Relaxed structures: GaAs0.5Sb0.5/Al0.5625Ga0.4375As0.4375Sb0.5625 on InP(001)

Each layer is strained to the substrate's lattice, and an alloy is one quasirandom cell.

A superlattice of the two layers (Al14As24Ga34Sb24), relaxed in r2SCAN:
96
Lattice="8.3226 0 0 0 8.3226 0 0 0 35.5082" pbc="T T T"
Ga 8.278 4.135 0.678
Ga 8.317 0.029 0.771
Ga 4.245 4.181 0.842
Ga 4.169 8.313 0.942
As 2.035 0.017 2.236
As 6.291 0.007 2.227
As 6.306 4.153 2.189
Sb 2.051 4.158 2.269
Ga 6.28 2.079 3.619
Ga 6.347 6.24 3.568
Ga 2.062 1.973 3.737
Ga 1.968 6.364 3.687
As 4.204 2.038 5.041
As 8.295 2.051 5.08
Sb 4.192 6.266 5.092
As 8.282 6.278 5.09
Ga 8.317 4.16 6.404
Ga 8.228 0.011 6.508
Ga 4.166 4.03 6.487
Ga 4.276 0.114 6.589
Sb 2.063 0.038 8.036
As 6.28 0.049 8.017
Sb 2.052 4.118 8.024
Sb 6.27 4.132 8.024
Ga 6.244 6.364 9.431
Ga 6.344 1.978 9.55
Ga 2.087 6.236 9.553
Ga 1.964 2.081 9.669
As 8.274 2.043 11.083
Sb 4.195 2.052 11.078
Sb 4.209 6.277 11.075
Sb 8.283 6.265 11.067
Ga 8.2 4.05 12.508
Ga 8.317 0.097 12.6
Ga 4.306 4.161 12.605
Ga 4.162 0.007 12.701
As 2.05 0.043 14.023
As 6.27 0.029 14.026
Sb 2.063 4.138 13.977
As 6.282 4.127 14.072
Ga 1.972 6.337 15.408
Ga 6.342 6.274 15.385
Ga 2.09 2.006 15.514
Ga 6.24 2.04 15.487
As 0.005 2.046 16.864
As 4.157 2.029 16.911
Sb 4.155 6.266 16.872
As 8.321 6.279 16.857
Al 0.008 4.16 18.167
Ga 0.038 0.006 18.285
Al 4.155 4.046 18.32
Ga 4.09 0.07 18.425
As 2.01 0.011 19.793
Sb 2.024 4.155 19.845
Sb 6.3 4.153 19.845
Sb 6.281 0.008 19.885
Al 1.945 1.955 21.311
Al 1.981 6.373 21.307
Ga 6.37 2.088 21.446
Al 6.356 6.233 21.462
Sb 4.129 2.054 22.82
As 0.045 2.048 22.883
As 0.055 6.278 22.869
Sb 4.123 6.28 22.883
Al 0.103 4.16 24.211
Al 0.009 0.005 24.31
Al 4.025 4.136 24.401
Ga 4.169 0.04 24.47
As 2.039 0.024 25.758
As 6.293 0.023 25.769
As 2.007 4.133 25.779
Sb 6.278 4.148 25.787
Al 2.058 6.251 27.085
Ga 1.99 2.061 27.2
Ga 6.254 6.366 27.224
Ga 6.347 1.967 27.296
As 0.042 2.028 28.723
Sb 4.133 2.043 28.748
Sb 0.037 6.271 28.74
Sb 4.116 6.284 28.737
Al 0.001 4.036 30.144
Ga 0.108 0.087 30.258
Al 4.165 4.167 30.298
Ga 4.024 0.002 30.392
As 2.012 0.02 31.846
Sb 6.279 0.014 31.767
Sb 6.302 4.139 31.825
Sb 2.024 4.152 31.818
Al 1.975 1.99 33.337
Al 1.944 6.343 33.317
Ga 6.32 2.043 33.389
Al 6.388 6.27 33.38
As 8.318 2.049 34.815
Sb 4.16 6.283 34.804
Sb 4.154 2.051 34.857
As 0.014 6.278 34.862
